Relaxed surfaces of Mg2MnWO6 (R3)

Miller indices refer to the conventional cell with roughly a = 5.3 Å, c = 14.3 Å. A slab's termination, or an adsorbate's site, needn't be the most stable one. Unless it was free, the lattice is the bulk crystal's, which may come from another functional.

A (10-10) slab (28 Mg, 14 Mn, 84 O and 14 W atoms, net moment 0.6 μB), relaxed in r2SCAN+rVV10+U with the first 80 atoms held:
140
Lattice="5.1691 0 0 0 27.935 0 0 0 28.1698" pbc="T T F"
O 3.358 5.469 11.623
O 3.358 19.436 11.623
O 1.666 3.259 11.726
O 1.666 17.227 11.726
Mn 0 1.643 11.847
Mg 0 4.665 11.847
W 0 8.806 11.847
Mg 0 11.655 11.847
Mn 0 15.611 11.847
Mg 0 18.633 11.847
W 0 22.773 11.847
Mg 0 25.623 11.847
O 3.683 10.125 11.882
O 1.856 12.571 11.857
O 3.683 24.092 11.882
O 1.856 26.538 11.857
O 3.297 0.813 12.034
O 1.647 7.915 11.957
O 3.297 14.78 12.034
O 1.647 21.882 11.957
O 0.774 10.125 13.116
O 0.774 24.092 13.116
O 4.25 7.915 13.218
O 4.25 21.882 13.218
Mg 2.585 2.343 13.339
O 4.441 3.259 13.35
Mn 2.585 6.299 13.339
Mg 2.585 9.321 13.339
W 2.585 13.462 13.339
Mg 2.585 16.311 13.339
O 4.441 17.227 13.35
Mn 2.585 20.266 13.339
Mg 2.585 23.289 13.339
W 2.585 27.429 13.339
O 1.099 0.813 13.374
O 4.232 12.571 13.449
O 1.099 14.78 13.374
O 4.232 26.538 13.449
O 0.712 5.469 13.526
O 0.712 19.436 13.526
O 3.358 0.813 14.608
O 3.358 14.78 14.608
O 1.666 12.571 14.71
O 1.666 26.538 14.71
Mg 0 0.009 14.831
W 0 4.15 14.831
Mg 0 6.999 14.831
O 1.856 7.915 14.842
Mn 0 10.955 14.831
Mg 0 13.977 14.831
W 0 18.117 14.831
Mg 0 20.967 14.831
O 1.856 21.882 14.842
Mn 0 24.922 14.831
O 1.647 3.259 14.941
O 3.683 5.469 14.867
O 1.647 17.227 14.941
O 3.683 19.436 14.867
O 3.297 10.125 15.019
O 3.297 24.092 15.019
O 0.774 5.469 16.1
O 0.774 19.436 16.1
O 4.25 3.259 16.202
O 4.25 17.227 16.202
Mn 2.585 1.643 16.323
Mg 2.585 4.665 16.323
W 2.585 8.806 16.323
Mg 2.585 11.655 16.323
O 4.441 12.571 16.334
Mn 2.585 15.611 16.323
Mg 2.585 18.633 16.323
W 2.585 22.773 16.323
Mg 2.585 25.623 16.323
O 4.441 26.538 16.334
O 4.232 7.915 16.433
O 1.099 10.125 16.359
O 4.232 21.882 16.433
O 1.099 24.092 16.359
O 0.712 0.813 16.511
O 0.712 14.78 16.511
Mn 2.526 27.697 7.407
O 4.161 26.459 7.473
O 0.754 0.611 7.588
O 3.648 0.737 8.842
W 5.101 27.218 8.802
Mg 0.064 2.047 8.883
O 1.609 3.314 8.952
O 3.115 5.616 9.031
O 1.92 16.926 8.982
O 3.183 19.428 9.035
O 1.593 26.418 8.981
Mn 4.93 6.154 9.209
Mn 4.943 20.129 9.236
O 0.697 0.704 10.188
W 2.525 4.096 10.249
W 2.613 17.926 10.195
O 4.185 3.306 10.269
O 4.172 26.454 10.253
Mg 2.549 0.012 10.391
O 4.407 7.876 10.42
O 1.098 19.417 10.383
O 4.386 21.809 10.419
Mn 2.528 24.955 10.44
O 1.073 5.566 10.454
Mg 2.604 6.912 10.541
Mg 2.578 20.813 10.54
O 0.667 10.213 10.562
Mn 2.437 11.003 10.633
O 4.22 17.14 10.591
O 0.765 24.064 10.597
O 3.426 24.041 17.524
Mg 5.151 9.298 17.616
O 3.39 10.034 17.578
O 1.618 21.975 17.64
Mg 5.151 23.139 17.6
Mn 5.093 6.091 17.742
Mg 5.12 16.16 17.671
O 3.661 0.897 17.849
O 1.568 8.05 17.799
Mg 0.011 2.205 17.946
O 1.719 3.44 17.915
O 3.186 5.581 17.944
O 1.579 12.501 17.934
W 0 13.413 17.873
O 3.634 14.927 17.885
O 1.587 26.45 17.883
W 0.001 27.354 17.884
O 0.825 14.811 19
Mg 2.558 27.77 19.033
O 0.842 0.725 19.066
Mg 2.538 13.878 19.062
Mg 2.444 6.895 19.176
O 4.147 12.736 19.18
O 4.155 26.639 19.173
W 2.506 4.179 19.411
O 0.952 5.73 19.411
O 4.1 3.317 19.451
O 3.353 5.655 20.47
Mg 5.045 4.665 20.595
O 1.512 3.566 20.757

A (10-10) slab (44 Mg, 22 Mn, 132 O and 22 W atoms), relaxed in r2SCAN+rVV10+U with the first 80 atoms held:
220
Lattice="5.1691 0 0 0 27.935 0 0 0 34.1386" pbc="T T F"
O 3.358 0.813 14.608
O 3.358 14.78 14.608
O 1.666 12.571 14.71
O 1.666 26.538 14.71
Mg 0 0.009 14.831
W 0 4.15 14.831
Mg 0 6.999 14.831
O 1.856 7.915 14.842
Mn 0 10.955 14.831
Mg 0 13.977 14.831
W 0 18.117 14.831
Mg 0 20.967 14.831
O 1.856 21.882 14.842
Mn 0 24.922 14.831
O 1.647 3.259 14.941
O 3.683 5.469 14.867
O 1.647 17.227 14.941
O 3.683 19.436 14.867
O 3.297 10.125 15.019
O 3.297 24.092 15.019
O 0.774 5.469 16.1
O 0.774 19.436 16.1
O 4.25 3.259 16.202
O 4.25 17.227 16.202
Mn 2.585 1.643 16.323
Mg 2.585 4.665 16.323
W 2.585 8.806 16.323
Mg 2.585 11.655 16.323
O 4.441 12.571 16.334
Mn 2.585 15.611 16.323
Mg 2.585 18.633 16.323
W 2.585 22.773 16.323
Mg 2.585 25.623 16.323
O 4.441 26.538 16.334
O 4.232 7.915 16.433
O 1.099 10.125 16.359
O 4.232 21.882 16.433
O 1.099 24.092 16.359
O 0.712 0.813 16.511
O 0.712 14.78 16.511
O 3.358 10.125 17.592
O 3.358 24.092 17.592
O 1.666 7.915 17.695
O 1.666 21.882 17.695
Mg 0 2.343 17.815
O 1.856 3.259 17.826
Mn 0 6.299 17.815
Mg 0 9.321 17.815
W 0 13.462 17.815
Mg 0 16.311 17.815
O 1.856 17.227 17.826
Mn 0 20.266 17.815
Mg 0 23.289 17.815
W 0 27.429 17.815
O 3.683 0.813 17.851
O 1.647 12.571 17.925
O 3.683 14.78 17.851
O 1.647 26.538 17.925
O 3.297 5.469 18.003
O 3.297 19.436 18.003
O 0.774 0.813 19.084
O 0.774 14.78 19.084
O 4.25 12.571 19.187
O 4.25 26.538 19.187
Mg 2.585 0.009 19.308
W 2.585 4.15 19.308
O 1.099 5.469 19.343
Mg 2.585 6.999 19.308
O 4.441 7.915 19.318
Mn 2.585 10.955 19.308
Mg 2.585 13.977 19.308
W 2.585 18.117 19.308
O 1.099 19.436 19.343
Mg 2.585 20.967 19.308
O 4.441 21.882 19.318
Mn 2.585 24.922 19.308
O 4.232 3.259 19.418
O 4.232 17.227 19.418
O 0.712 10.125 19.495
O 0.712 24.092 19.495
Mn 2.53 27.652 7.401
O 4.155 26.398 7.492
O 0.752 0.557 7.576
O 3.653 0.7 8.821
W 5.104 27.188 8.798
Mg 0.062 2.032 8.872
O 1.607 3.282 8.88
O 3.108 5.585 9.01
O 1.862 16.933 8.979
O 1.599 26.381 8.983
O 3.139 19.416 9.059
Mn 4.928 6.145 9.211
Mn 4.937 20.021 9.215
O 0.708 0.677 10.166
O 4.169 3.253 10.219
W 2.526 4.077 10.174
W 2.557 17.915 10.203
O 4.359 7.859 10.315
O 4.366 21.755 10.34
O 4.179 26.461 10.277
Mg 2.563 0.024 10.386
O 1.065 5.532 10.445
O 1.08 19.386 10.424
Mn 2.513 24.986 10.394
O 0.576 10.236 10.522
Mg 2.603 6.87 10.556
O 4.179 17.152 10.554
Mg 2.593 20.749 10.596
O 0.74 24.064 10.558
Mn 2.354 11.007 10.709
O 1.652 3.272 11.642
O 3.37 5.395 11.618
W 5.14 8.82 11.722
O 1.594 17.161 11.722
O 3.364 19.372 11.718
W 5.144 22.755 11.711
Mn 0.01 1.532 11.848
O 1.617 7.973 11.839
Mn 5.142 15.747 11.8
O 3.639 24.081 11.795
Mg 5.163 4.594 11.872
O 3.641 10.16 11.871
O 1.762 12.512 11.86
Mg 5.145 18.583 11.881
O 1.605 21.866 11.921
Mg 5.145 25.566 11.879
O 1.836 26.553 11.878
O 3.272 0.845 12.032
O 3.415 14.675 12.044
Mg 0.009 11.622 12.096
O 4.225 7.929 13.115
O 0.748 10.049 13.11
O 0.738 24.098 13.116
O 4.257 21.928 13.175
Mg 2.577 2.348 13.303
O 4.452 3.256 13.34
Mn 2.601 6.222 13.343
W 2.589 13.55 13.283
O 1.086 14.779 13.297
Mg 2.564 16.393 13.319
Mg 2.564 23.269 13.315
O 1.103 0.833 13.402
Mg 2.574 9.294 13.374
O 4.44 17.178 13.379
Mn 2.593 20.221 13.362
O 4.229 26.564 13.443
W 2.58 27.422 13.354
O 0.706 5.475 13.524
O 4.187 12.517 13.491
O 0.703 19.422 13.541
O 3.378 5.481 20.544
O 3.365 19.475 20.55
O 1.684 3.291 20.718
O 1.686 17.249 20.683
Mn 0.042 1.713 20.768
Mg 5.167 4.679 20.8
W 0.03 8.906 20.782
O 3.731 10.168 20.777
O 1.87 12.497 20.762
Mn 5.12 15.649 20.799
Mg 5.16 18.635 20.843
W 5.145 22.734 20.803
O 3.678 24.114 20.839
Mg 0.017 25.581 20.769
O 1.641 7.863 20.939
Mg 0.013 11.792 20.882
O 1.63 21.889 20.919
O 1.853 26.613 20.905
O 3.367 0.812 20.993
O 3.282 14.757 20.985
O 0.796 24.131 22.01
Mn 2.536 6.307 22.145
Mg 2.626 9.425 22.11
O 0.815 9.988 22.109
O 4.238 21.952 22.209
O 1.174 0.967 22.312
O 4.101 8.079 22.274
O 1.065 14.773 22.273
O 4.382 17.271 22.281
Mn 2.532 20.143 22.282
Mg 2.543 23.236 22.269
W 2.668 27.529 22.318
O 4.369 3.416 22.372
O 0.653 5.573 22.422
O 4.124 12.42 22.396
W 2.55 13.427 22.362
Mg 2.597 16.243 22.367
Mg 2.593 2.423 22.486
O 0.646 19.492 22.495
O 4.249 26.515 22.501
Mg 5.122 13.786 23.515
O 3.393 14.63 23.546
Mg 0.062 0.066 23.557
O 3.485 0.847 23.551
Mg 5.047 6.971 23.574
O 1.52 12.598 23.597
Mn 5.032 24.703 23.637
O 3.568 5.739 23.804
O 1.543 17.138 23.832
O 1.643 26.827 23.818
W 5.102 4.26 23.877
W 5.124 18.063 23.857
O 3.623 19.514 23.852
Mg 5.125 20.867 23.944
O 1.666 22.043 23.887
O 3.128 24.177 23.898
O 1.519 3.349 23.976
O 0.767 5.714 24.93
Mg 2.475 4.768 25.038
Mg 2.515 18.444 25.017
O 4.103 17.286 25.109
O 0.795 19.325 25.05
Mg 2.403 25.54 25.099
O 4.087 3.629 25.21
O 0.894 24.381 25.32
O 4.043 21.95 25.432
W 2.453 22.827 25.364
O 3.29 24.309 26.417
Mg 4.99 23.347 26.531
O 1.444 22.239 26.716
